Relaxed crystal structures

SmScO3 (Pnma), relaxed in PBE:
{"group": "Pnma", "cell": {"a": 5.803, "b": 8.036, "c": 5.545}, "sites": [["Sm", "4c", 0.0592, 0.25, 0.482], ["Sc", "4a", 0, 0, 0], ["O", "4c", 0.4529, 0.25, 0.6179], ["O", "8d", 0.1978, 0.5623, 0.6963]]}

LuScO3 (Pnma), relaxed in PBE:
{"group": "Pnma", "cell": {"a": 5.679, "b": 7.98, "c": 5.378}, "sites": [["Lu", "4c", 0.0621, 0.25, 0.4772], ["Sc", "4a", 0, 0, 0], ["O", "4c", 0.4359, 0.25, 0.6388], ["O", "8d", 0.1929, 0.5732, 0.6898]]}

Lu2Sc2Hf3O12 (P-1), relaxed in PBE:
{"group": "P-1", "cell": {"a": 6.384, "b": 6.144, "c": 6.314, "alpha": 99.25, "beta": 99.33, "gamma": 99.59}, "sites": [["Hf", "1a", 0, 0, 0], ["Lu", "2i", 0.1307, 0.2996, 0.6104], ["Sc", "2i", 0.603, 0.1402, 0.3259], ["Hf", "2i", 0.327, 0.6093, 0.1482], ["O", "2i", 0.3125, 0.9374, 0.1102], ["O", "2i", 0.1044, 0.3274, 0.9653], ["O", "2i", 0.9224, 0.075, 0.311], ["O", "2i", 0.427, 0.5845, 0.8281], ["O", "2i", 0.8146, 0.42, 0.5854], ["O", "2i", 0.5699, 0.8169, 0.4191]]}

Sc2Hf5O13 (P1), relaxed in PBE:
{"group": "P1", "cell": {"a": 6.219, "b": 6.149, "c": 6.399, "alpha": 99.52, "beta": 101.76, "gamma": 99.99}, "sites": [["Sc", "1a", 0.985, 0.985, 0.985], ["Sc", "1a", 0.1567, 0.2798, 0.6034], ["Hf", "1a", 0.6161, 0.1427, 0.2747], ["Hf", "1a", 0.2867, 0.6003, 0.1288], ["Hf", "1a", 0.8807, 0.7047, 0.4284], ["Hf", "1a", 0.4469, 0.8537, 0.6669], ["Hf", "1a", 0.7168, 0.4246, 0.8302], ["O", "1a", 0.3016, 0.9321, 0.0985], ["O", "1a", 0.0605, 0.3132, 0.9169], ["O", "1a", 0.9399, 0.0698, 0.3047], ["O", "1a", 0.6548, 0.1043, 0.9405], ["O", "1a", 0.9257, 0.6521, 0.105], ["O", "1a", 0.1289, 0.9381, 0.6687], ["O", "1a", 0.4113, 0.5691, 0.8356], ["O", "1a", 0.8531, 0.399, 0.5517], ["O", "1a", 0.5833, 0.8376, 0.3891], ["O", "1a", 0.5521, 0.4381, 0.2086], ["O", "1a", 0.2096, 0.5814, 0.4313], ["O", "1a", 0.462, 0.1905, 0.565], ["O", "1a", 0.758, 0.7434, 0.7315]]}

Sc2Hf5O13 (P1), relaxed in PBE:
{"group": "P1", "cell": {"a": 6.347, "b": 7.951, "c": 5.122, "alpha": 88.28, "beta": 65.88, "gamma": 80.32}, "sites": [["Sc", "1a", 0.977, 0.994, 0.991], ["Hf", "1a", 0.4464, 0.8276, 0.3236], ["Hf", "1a", 0.905, 0.735, 0.5388], ["Hf", "1a", 0.3183, 0.5305, 0.8424], ["Hf", "1a", 0.7605, 0.4238, 0.1536], ["Hf", "1a", 0.1417, 0.2814, 0.4573], ["Sc", "1a", 0.603, 0.1331, 0.6775], ["O", "1a", 0.28, 0.0608, 0.5884], ["O", "1a", 0.6863, 0.9038, 0.8961], ["O", "1a", 0.7212, 0.9232, 0.37], ["O", "1a", 0.1551, 0.8591, 0.2248], ["O", "1a", 0.1574, 0.7607, 0.7092], ["O", "1a", 0.6024, 0.6335, 0.5162], ["O", "1a", 0.5089, 0.591, 0.0698], ["O", "1a", 0.0232, 0.5292, 0.2341], ["O", "1a", 1.0031, 0.4907, 0.7486], ["O", "1a", 0.3516, 0.2768, 0.0225], ["O", "1a", 0.4557, 0.3514, 0.493], ["O", "1a", 0.9026, 0.2072, 0.3171], ["O", "1a", 0.8284, 0.2185, 0.8514]]}

Yb2ScTaO6 (P21/c), relaxed in PBE:
{"group": "P2_1/n", "cell": {"a": 5.5, "b": 5.736, "c": 7.914, "beta": 89.88}, "sites": [["Yb", "4e", 0.9824, 0.0604, 0.2482], ["Sc", "2c", 0, 0.5, 0], ["Ta", "2b", 0.5, 0, 0], ["O", "4e", 0.1074, 0.463, 0.2567], ["O", "4e", 0.691, 0.2908, 0.0591], ["O", "4e", 0.2043, 0.1958, 0.9464]]}

Lu2Sc2Hf3O12 (P1), relaxed in PBE:
{"group": "P1", "cell": {"a": 6.295, "b": 6.254, "c": 6.202, "alpha": 99.42, "beta": 99.09, "gamma": 99.92}, "sites": [["Sc", "1a", 0, 0, 0], ["Lu", "1a", 0.1358, 0.3082, 0.6072], ["Lu", "1a", 0.6031, 0.1296, 0.2992], ["Sc", "1a", 0.3138, 0.5995, 0.137], ["Hf", "1a", 0.862, 0.7053, 0.3867], ["Hf", "1a", 0.3872, 0.8615, 0.702], ["Hf", "1a", 0.6955, 0.3921, 0.8598], ["O", "1a", 0.3163, 0.9155, 0.0614], ["O", "1a", 0.0737, 0.3294, 0.948], ["O", "1a", 0.9351, 0.06, 0.3212], ["O", "1a", 0.679, 0.066, 0.9125], ["O", "1a", 0.8929, 0.6814, 0.0556], ["O", "1a", 0.0634, 0.9127, 0.6791], ["O", "1a", 0.4366, 0.5752, 0.8127], ["O", "1a", 0.8158, 0.44, 0.5759], ["O", "1a", 0.5781, 0.8111, 0.4408], ["O", "1a", 0.5784, 0.4303, 0.1719], ["O", "1a", 0.1743, 0.5968, 0.4201], ["O", "1a", 0.4299, 0.1712, 0.5903]]}
